Relaxed crystal structures

Li4MnCl6F (I-4m2), relaxed in r2SCAN:
{"group": "I-4m2", "cell": {"a": 6.965, "c": 10.628}, "sites": [["Li", "8i", 0.2832, 0, 0.6471], ["Mn", "2a", 0, 0, 0], ["Cl", "4e", 0, 0, 0.2415], ["Cl", "8g", 0.2348, 0.2348, 0], ["F", "2c", 0, 0.5, 0.25]]}

Li2MnF5 (C2/c), relaxed in r2SCAN:
{"group": "C2/c", "cell": {"a": 9.9, "b": 4.961, "c": 7.366, "beta": 112.25}, "sites": [["Mn", "4a", 0, 0, 0], ["F", "4e", 0, 0.2167, 0.25], ["F", "8f", 0.1801, 0.8518, 0.1477], ["F", "8f", 0.0853, 0.3114, 0.9533], ["Li", "8f", 0.1333, 0.509, 0.2381]]}

Mn2F5 (C2/c), relaxed in r2SCAN:
{"group": "C2/c", "cell": {"a": 8.679, "b": 6.172, "c": 7.772, "beta": 117.67}, "sites": [["Mn", "4a", 0, 0, 0], ["Mn", "4e", 0, 0.532, 0.25], ["F", "4e", 0, 0.8653, 0.25], ["F", "8f", 0.9809, 0.2993, 0.0514], ["F", "8f", 0.2427, 0.0287, 0.1327]]}

MnCl (C2/m), relaxed in r2SCAN:
{"group": "C2/m", "cell": {"a": 6.125, "b": 3.363, "c": 8.87, "beta": 106.45}, "sites": [["Mn", "4i", 0.1651, 0, 0.3727], ["Cl", "4i", 0.4198, 0, 0.1977]]}

Mn2Cl3 (F-43m), relaxed in r2SCAN:
{"group": "F-43m", "cell": {"a": 10.213}, "sites": [["Mn", "16e", 0.357, 0.357, 0.357], ["Cl", "24f", 0.2449, 0, 0]]}

MnCl2 (R-3m), relaxed in r2SCAN:
{"group": "R-3m", "cell": {"a": 3.685, "c": 18.229}, "sites": [["Mn", "3a", 0, 0, 0], ["Cl", "6c", 0, 0, 0.2573]]}

MnClF2 (P4/mmm), relaxed in r2SCAN:
{"group": "P4/mmm", "cell": {"a": 3.812, "c": 4.739}, "sites": [["Mn", "1a", 0, 0, 0], ["F", "2f", 0, 0.5, 0], ["Cl", "1b", 0, 0, 0.5]]}

Li2MnClF4 (C2/m), relaxed in r2SCAN:
{"group": "C2/m", "cell": {"a": 7.418, "b": 6.388, "c": 5.225, "beta": 123.76}, "sites": [["Li", "4i", 0.4329, 0, 0.7023], ["Mn", "2a", 0, 0, 0], ["Cl", "2c", 0, 0, 0.5], ["F", "4g", 0, 0.2891, 0], ["F", "4i", 0.2969, 0, 0.2697]]}

Mn7Cl12 (P1), relaxed in r2SCAN:
{"group": "P1", "cell": {"a": 7.161, "b": 8.45, "c": 9.348, "alpha": 112.63, "beta": 104.79, "gamma": 102.15}, "sites": [["Mn", "1a", 0, 0, 0], ["Mn", "1a", 0.0683, 0.5489, 0.3275], ["Mn", "1a", 0.1381, 0.8843, 0.3263], ["Mn", "1a", 0.3171, 0.594, 0.1234], ["Mn", "1a", 0.4118, 0.9079, 0.6268], ["Mn", "1a", 0.715, 0.3849, 0.8343], ["Mn", "1a", 0.881, 0.6997, 0.5756], ["Cl", "1a", 0.0528, 0.4175, 0.8473], ["Cl", "1a", 0.1248, 0.0032, 0.7742], ["Cl", "1a", 0.2291, 0.3407, 0.1963], ["Cl", "1a", 0.2525, 0.6277, 0.6218], ["Cl", "1a", 0.2995, 0.8887, 0.125], ["Cl", "1a", 0.4192, 0.1746, 0.5751], ["Cl", "1a", 0.6009, 0.5325, 0.0469], ["Cl", "1a", 0.6094, 0.7992, 0.4465], ["Cl", "1a", 0.696, 0.1066, 0.8967], ["Cl", "1a", 0.7605, 0.6732, 0.7861], ["Cl", "1a", 0.7698, 0.4029, 0.3549], ["Cl", "1a", 0.8945, 0.9994, 0.2258]]}

Mn3Cl2 (P-3m1), relaxed in r2SCAN:
{"group": "P-3m1", "cell": {"a": 3.328, "c": 10.561}, "sites": [["Mn", "1a", 0, 0, 0], ["Mn", "2d", "1/3", "2/3", 0.1928], ["Cl", "2d", "1/3", "2/3", 0.6603]]}

Mn3ClF (P3m1), relaxed in r2SCAN:
{"group": "P3m1", "cell": {"a": 3.198, "c": 9.716}, "sites": [["Mn", "1a", 0, 0, 0], ["Mn", "1b", "1/3", "2/3", 0.2081], ["Mn", "1c", "2/3", "1/3", 0.7823], ["Cl", "1c", "2/3", "1/3", 0.3733], ["F", "1b", "1/3", "2/3", 0.6742]]}

Li2Mn3Cl2F8 (Cm), relaxed in r2SCAN:
{"group": "Cm", "cell": {"a": 7.526, "b": 6.604, "c": 10.478, "beta": 123.73}, "sites": [["Mn", "2a", 0, 0, 0], ["Mn", "2a", 0.0036, 0, 0.5343], ["Mn", "2a", 0.4102, 0, 0.3741], ["Li", "2a", 0.5605, 0, 0.1504], ["Li", "2a", 0.4507, 0, 0.8588], ["Cl", "2a", 0.025, 0, 0.2744], ["Cl", "2a", 0.0157, 0, 0.7731], ["F", "4b", 0.0107, 0.2833, 0.0153], ["F", "4b", 0.0013, 0.2778, 0.5224], ["F", "2a", 0.3022, 0, 0.1444], ["F", "2a", 0.29, 0, 0.647], ["F", "2a", 0.7012, 0, 0.3798], ["F", "2a", 0.7172, 0, 0.8919]]}

Li2Mn3Cl2F8 (Cm), relaxed in r2SCAN:
{"group": "Cm", "cell": {"a": 8.933, "b": 6.574, "c": 10.449, "beta": 135.52}, "sites": [["Mn", "2a", 0, 0, 0], ["Mn", "2a", -0.0024, 0, 0.4856], ["Mn", "2a", 0.4018, 0, 0.0383], ["Li", "2a", 0.5656, 0, 0.419], ["Li", "2a", 0.4418, 0, 0.5914], ["Cl", "2a", 0.0204, 0, 0.7533], ["Cl", "2a", 0.0067, 0, 0.2451], ["F", "4b", 0.0129, 0.2773, 0.9967], ["F", "4b", -0.0049, 0.2838, 0.4898], ["F", "2a", 0.3012, 0, 0.1649], ["F", "2a", 0.2835, 0, 0.6473], ["F", "2a", 0.6988, 0, 0.3298], ["F", "2a", 0.7145, 0, 0.8257]]}
